Relaxed structures: F-43m CdTe(110) on F-43m ZnSe(110)

3 cells of CdTe(110) on 4 of ZnSe(110), with [1-1-2] along [1-10]; the film is strained by −0.1% and −0.1% in the plane and +0.3% along its normal. The learned potential PET-MAD placed the film on the substrate, for up to three pairs of terminations. DFT then relaxed up to 6 Å on each side of the interface, with the rest of the substrate held and the rest of the film rigid, and the same atoms of each slab alone.

The interface (30 Cd, 40 Se, 30 Te and 40 Zn atoms), relaxed in r2SCAN+rVV10:
140
Lattice="7.9828 0 0 0 11.2894 0 0 0 56" pbc="T T F"
Se 3.988 4.357 7.115
Se 7.98 4.357 7.115
Se 3.988 10.001 7.115
Se 7.98 10.001 7.115
Zn 1.991 3.236 7.747
Zn 5.983 3.236 7.747
Zn 1.991 8.88 7.747
Zn 5.983 8.88 7.747
Zn 0.001 5.633 9.184
Zn 3.992 5.633 9.184
Zn 0.001 11.277 9.184
Zn 3.992 11.277 9.184
Se 1.995 1.408 9.285
Se 5.987 1.408 9.285
Se 1.995 7.052 9.285
Se 5.987 7.052 9.285
Se 0.001 4.252 11.24
Se 3.992 4.252 11.24
Se 0.001 9.897 11.24
Se 3.992 9.897 11.24
Zn 1.997 2.833 11.283
Zn 5.989 2.833 11.283
Zn 1.997 8.478 11.283
Zn 5.989 8.478 11.283
Zn 0 0 13.253
Zn 3.991 0 13.253
Se 1.996 1.411 13.253
Se 5.987 1.411 13.253
Zn 0 5.645 13.253
Zn 3.991 5.645 13.253
Se 1.996 7.056 13.253
Se 5.987 7.056 13.253
Zn 1.996 2.822 15.249
Zn 5.987 2.822 15.249
Se 0 4.234 15.249
Se 3.991 4.234 15.249
Zn 1.996 8.467 15.249
Zn 5.987 8.467 15.249
Se 0 9.878 15.249
Se 3.991 9.878 15.249
Zn 0 0 17.244
Zn 3.991 0 17.244
Se 1.996 1.411 17.244
Se 5.987 1.411 17.244
Zn 0 5.645 17.244
Zn 3.991 5.645 17.244
Se 1.996 7.056 17.244
Se 5.987 7.056 17.244
Zn 1.996 2.822 19.24
Zn 5.987 2.822 19.24
Se 0 4.234 19.24
Se 3.991 4.234 19.24
Zn 1.996 8.467 19.24
Zn 5.987 8.467 19.24
Se 0 9.878 19.24
Se 3.991 9.878 19.24
Se 2.017 1.353 21.171
Zn 3.977 5.655 21.203
Zn 7.974 5.687 21.229
Se 5.962 7.062 21.185
Zn 7.979 11.286 21.207
Se 5.997 1.421 21.275
Se 2.001 7.099 21.304
Zn 4.029 11.243 21.296
Zn 1.91 2.842 23.068
Se 3.958 4.157 23.146
Se 7.974 4.267 23.209
Zn 5.964 8.426 23.213
Se -0.001 9.808 23.179
Zn 6.003 2.8 23.341
Zn 2.076 8.504 23.359
Se 4.035 9.945 23.398
Zn 7.823 0.369 24.629
Zn 4.028 5.953 24.691
Se 1.846 1.559 25.092
Se 6.107 6.934 25.067
Zn 0.152 5.624 25.246
Zn 3.914 0.274 25.337
Se 5.966 1.567 25.451
Se 2.103 7.153 25.454
Te 0.311 4.283 27.663
Cd 0.802 1.514 27.781
Cd 2.976 8.305 27.904
Te 3.103 11.159 27.916
Te 5.735 8.066 28.126
Cd 5.922 5.398 28.627
Te 7.172 0.494 30.018
Cd 4.416 1.029 30.147
Cd 1.594 4.992 30.144
Te 4.221 3.91 30.225
Te 1.558 7.779 30.258
Cd 6.973 9.007 30.37
Te 2.995 0.255 32.499
Cd 0.331 1.19 32.501
Te 0.334 4.018 32.499
Cd 5.652 4.953 32.501
Te 5.656 7.781 32.499
Cd 2.991 8.716 32.501
Te 6.987 0.255 34.814
Cd 4.322 1.19 34.815
Te 4.326 4.018 34.814
Cd 1.661 4.953 34.815
Te 1.665 7.781 34.814
Cd 6.983 8.716 34.815
Te 2.995 0.255 37.129
Cd 0.331 1.19 37.13
Te 0.334 4.018 37.129
Cd 5.652 4.953 37.13
Te 5.656 7.781 37.129
Cd 2.991 8.716 37.13
Te 6.987 0.255 39.444
Cd 4.322 1.19 39.445
Te 4.326 4.018 39.444
Cd 1.661 4.953 39.445
Te 1.665 7.781 39.444
Cd 6.983 8.716 39.445
Te 2.995 0.255 41.758
Cd 0.331 1.19 41.76
Te 0.334 4.018 41.758
Cd 5.652 4.953 41.76
Te 5.656 7.781 41.758
Cd 2.991 8.716 41.76
Te 6.987 0.255 44.073
Cd 4.322 1.19 44.075
Te 4.326 4.018 44.073
Cd 1.661 4.953 44.075
Te 1.665 7.781 44.073
Cd 6.983 8.716 44.075
Te 2.951 0.224 46.34
Te 0.29 3.987 46.34
Te 5.612 7.75 46.34
Cd 0.275 1.151 46.469
Cd 5.597 4.914 46.469
Cd 2.936 8.677 46.469
Cd 4.713 1.464 48.084
Cd 2.052 5.227 48.084
Cd 7.374 8.99 48.084
Te 7.114 0.34 48.895
Te 4.453 4.103 48.895
Te 1.792 7.866 48.895

The strained slab of F-43m CdTe(110) alone (30 Cd and 30 Te atoms), relaxed in r2SCAN+rVV10:
60
Lattice="7.9828 0 0 0 11.2894 0 0 0 34.56" pbc="T T F"
Te 3.123 0.334 6.673
Te 0.461 4.096 6.673
Te 5.783 7.86 6.673
Cd 0.719 1.454 7.476
Cd 6.041 5.218 7.476
Cd 3.379 8.981 7.475
Cd 4.265 1.154 9.097
Cd 1.604 4.917 9.098
Cd 6.926 8.679 9.097
Te 6.942 0.224 9.227
Te 4.28 3.988 9.227
Te 1.62 7.751 9.227
Te 2.986 0.263 11.491
Cd 0.322 1.199 11.492
Te 0.325 4.026 11.491
Cd 5.643 4.962 11.492
Te 5.647 7.79 11.491
Cd 2.983 8.725 11.492
Te 6.978 0.263 13.806
Cd 4.313 1.199 13.807
Te 4.317 4.026 13.806
Cd 1.652 4.962 13.807
Te 1.656 7.79 13.806
Cd 6.974 8.725 13.807
Te 2.986 0.263 16.121
Cd 0.322 1.199 16.122
Te 0.325 4.026 16.121
Cd 5.643 4.962 16.122
Te 5.647 7.79 16.121
Cd 2.983 8.725 16.122
Te 6.978 0.263 18.436
Cd 4.313 1.199 18.437
Te 4.317 4.026 18.436
Cd 1.652 4.962 18.437
Te 1.656 7.79 18.436
Cd 6.974 8.725 18.437
Te 2.986 0.263 20.75
Cd 0.322 1.199 20.752
Te 0.325 4.026 20.75
Cd 5.643 4.962 20.752
Te 5.647 7.79 20.75
Cd 2.983 8.725 20.752
Te 6.978 0.263 23.065
Cd 4.313 1.199 23.067
Te 4.317 4.026 23.065
Cd 1.652 4.962 23.067
Te 1.656 7.79 23.065
Cd 6.974 8.725 23.067
Te 2.942 0.232 25.332
Te 0.281 3.995 25.332
Te 5.603 7.759 25.332
Cd 0.266 1.16 25.461
Cd 5.588 4.923 25.461
Cd 2.927 8.686 25.461
Cd 4.704 1.473 27.076
Cd 2.043 5.236 27.076
Cd 7.365 8.999 27.076
Te 7.105 0.349 27.887
Te 4.444 4.112 27.887
Te 1.783 7.875 27.887
